Relaxed structures: Fm-3m Co(111) on Fm-3m K2Te(111)

16 cells of Co(111) on 3 of K2Te(111), with [1-10] along [1-21]; the film is strained by +0.5% and +0.5% in the plane and −0.6% along its normal. The learned potential PET-MAD placed the film on the substrate, for up to three pairs of terminations. DFT then relaxed up to 6 Å on each side of the interface, with the rest of the substrate held and the rest of the film rigid, and the same atoms of each slab alone.

The interface (Co96K24Te12), relaxed in r2SCAN+rVV10:
132
Lattice="0 9.9585 0 -8.6243 -4.9793 0 0 0 40.96" pbc="T T F"
K -2.876 -1.657 6.809
K -5.751 3.322 6.809
K -0.001 3.322 6.809
Te -5.75 0.001 7.915
Te 0 0.001 7.915
Te -2.875 4.98 7.915
K -5.741 -3.311 9.128
K -8.616 1.669 9.128
K -2.867 1.669 9.128
K -5.75 0 11.462
K 0 0 11.462
K -2.875 4.979 11.462
Te -5.75 -3.32 12.636
Te -2.875 1.66 12.636
Te 0 6.639 12.636
K -2.875 -1.66 13.809
K -5.75 3.32 13.809
K 0 3.319 13.809
K -5.75 -3.32 16.156
K -2.875 1.66 16.156
K 0 6.639 16.156
Te -2.875 -1.66 17.33
Te -5.75 3.32 17.33
Te 0 3.32 17.33
K -5.75 0 18.504
K 0 0 18.504
K -2.875 4.979 18.504
K -8.615 -1.662 21.132
K -5.744 3.307 21.115
K -2.863 8.293 21.129
K -8.621 1.646 21.261
K -2.861 1.652 21.26
K -5.741 6.639 21.251
Te -2.877 4.971 21.574
Te -5.736 -0.005 21.792
Te -8.609 4.971 21.787
Co -4.997 -1.271 24.1
Co -7.189 -0.01 24.101
Co -4.997 1.259 24.102
Co -0.718 1.279 24.095
Co -7.119 4.973 24.093
Co -2.851 4.97 24.135
Co -0.719 8.667 24.097
Co -7.171 -2.505 24.207
Co -2.842 -0.009 24.204
Co -7.167 2.492 24.203
Co -2.854 2.482 24.236
Co -5.008 3.724 24.218
Co -0.696 3.73 24.219
Co -5.005 6.218 24.229
Co -0.697 6.218 24.236
Co -2.851 7.462 24.22
Co -8.603 -2.504 26.116
Co -6.442 -1.246 26.089
Co -8.589 -0.005 26.133
Co -4.294 -0.006 26.086
Co -6.443 1.234 26.086
Co -2.121 1.233 26.119
Co -8.599 2.497 26.119
Co -4.296 2.476 26.136
Co -6.454 3.737 26.114
Co -2.132 3.736 26.138
Co -8.601 4.974 26.07
Co -4.283 4.973 26.135
Co -6.452 6.212 26.117
Co -2.14 6.21 26.137
Co -4.293 7.475 26.13
Co -2.123 8.714 26.116
Co -7.884 -3.743 28.14
Co -5.729 -2.496 28.145
Co -7.881 -1.254 28.145
Co -3.569 -1.247 28.144
Co -5.726 -0.006 28.136
Co -1.413 -0.007 28.14
Co -7.88 1.242 28.145
Co -3.568 1.233 28.146
Co -5.733 2.483 28.145
Co -1.415 2.484 28.149
Co -7.883 3.73 28.14
Co -5.726 4.972 28.148
Co -1.415 7.462 28.148
Co -3.573 3.724 28.153
Co -1.408 4.972 28.155
Co -3.576 6.223 28.154
Co -7.165 -2.497 30.152
Co -5.008 -1.252 30.152
Co -7.165 -0.008 30.152
Co -2.852 -0.008 30.152
Co -5.008 1.237 30.152
Co -0.696 1.237 30.152
Co -7.165 2.482 30.152
Co -2.852 2.482 30.152
Co -5.008 3.727 30.152
Co -0.696 3.727 30.152
Co -7.165 4.972 30.152
Co -2.852 4.972 30.152
Co -5.008 6.216 30.152
Co -0.696 6.216 30.152
Co -2.852 7.461 30.152
Co -0.696 8.706 30.152
Co -8.602 -2.497 32.162
Co -6.446 -1.252 32.162
Co -8.602 -0.008 32.162
Co -4.29 -0.008 32.162
Co -6.446 1.237 32.162
Co -2.134 1.237 32.162
Co -8.602 2.482 32.162
Co -4.29 2.482 32.162
Co -6.446 3.727 32.162
Co -2.134 3.727 32.162
Co -8.602 4.972 32.162
Co -4.29 4.972 32.162
Co -6.446 6.216 32.162
Co -2.134 6.216 32.162
Co -4.29 7.461 32.162
Co -2.134 8.706 32.162
Co -7.883 -3.742 34.172
Co -5.727 -2.497 34.172
Co -7.883 -1.252 34.172
Co -3.571 -1.252 34.172
Co -5.727 -0.008 34.172
Co -1.415 -0.008 34.172
Co -7.883 1.237 34.172
Co -3.571 1.237 34.172
Co -5.727 2.482 34.172
Co -1.415 2.482 34.172
Co -7.883 3.727 34.172
Co -3.571 3.727 34.172
Co -5.727 4.972 34.172
Co -1.415 4.972 34.172
Co -3.571 6.216 34.172
Co -1.415 7.461 34.172

The strained slab of Fm-3m Co(111) alone (Co96), relaxed in r2SCAN+rVV10:
96
Lattice="0 9.9585 0 -8.6243 -4.9793 0 0 0 24" pbc="T T F"
Co -7.164 -2.503 7.025
Co -5.008 -1.258 7.025
Co -7.164 -0.013 7.025
Co -2.852 -0.013 7.025
Co -5.008 1.232 7.025
Co -0.696 1.232 7.025
Co -7.164 2.477 7.025
Co -2.852 2.477 7.025
Co -5.008 3.721 7.025
Co -0.696 3.721 7.025
Co -7.164 4.966 7.025
Co -2.852 4.966 7.025
Co -5.008 6.211 7.025
Co -0.696 6.211 7.025
Co -2.852 7.456 7.025
Co -0.696 8.701 7.025
Co -8.599 -2.499 8.961
Co -6.443 -1.254 8.961
Co -8.599 -0.01 8.961
Co -4.287 -0.01 8.961
Co -6.443 1.235 8.961
Co -2.131 1.235 8.961
Co -8.599 2.48 8.961
Co -4.287 2.48 8.961
Co -6.443 3.725 8.961
Co -2.131 3.725 8.961
Co -8.599 4.97 8.961
Co -4.287 4.97 8.961
Co -6.443 6.214 8.961
Co -2.131 6.214 8.961
Co -4.287 7.459 8.961
Co -2.131 8.704 8.961
Co -7.879 -3.741 10.995
Co -5.723 -2.497 10.995
Co -7.879 -1.252 10.995
Co -3.567 -1.252 10.995
Co -5.723 -0.007 10.995
Co -1.411 -0.007 10.995
Co -7.879 1.238 10.995
Co -3.567 1.238 10.995
Co -5.723 2.483 10.995
Co -1.411 2.483 10.995
Co -7.879 3.728 10.995
Co -3.567 3.728 10.995
Co -5.723 4.972 10.995
Co -1.411 4.972 10.995
Co -3.567 6.217 10.995
Co -1.411 7.462 10.995
Co -7.162 -2.499 13.005
Co -5.006 -1.254 13.005
Co -7.162 -0.009 13.005
Co -2.85 -0.01 13.005
Co -5.006 1.235 13.005
Co -0.694 1.235 13.005
Co -7.162 2.48 13.005
Co -2.85 2.48 13.005
Co -5.006 3.725 13.005
Co -0.694 3.725 13.005
Co -7.162 4.97 13.005
Co -2.85 4.97 13.005
Co -5.006 6.215 13.005
Co -0.694 6.215 13.005
Co -2.85 7.459 13.005
Co -0.694 8.704 13.005
Co -8.599 -2.499 15.015
Co -6.443 -1.254 15.015
Co -8.599 -0.01 15.015
Co -4.287 -0.009 15.015
Co -6.443 1.235 15.015
Co -2.131 1.235 15.015
Co -8.599 2.48 15.015
Co -4.287 2.48 15.015
Co -6.443 3.725 15.015
Co -2.131 3.725 15.015
Co -8.599 4.97 15.015
Co -4.287 4.97 15.015
Co -6.443 6.215 15.015
Co -2.131 6.215 15.015
Co -4.287 7.459 15.015
Co -2.131 8.704 15.015
Co -7.881 -3.744 17.026
Co -5.724 -2.499 17.026
Co -7.881 -1.254 17.026
Co -3.568 -1.254 17.026
Co -5.724 -0.01 17.026
Co -1.412 -0.009 17.026
Co -7.881 1.235 17.026
Co -3.568 1.235 17.026
Co -5.724 2.48 17.026
Co -1.412 2.48 17.026
Co -7.881 3.725 17.026
Co -3.568 3.725 17.026
Co -5.724 4.97 17.026
Co -1.412 4.97 17.026
Co -3.568 6.215 17.026
Co -1.412 7.459 17.026
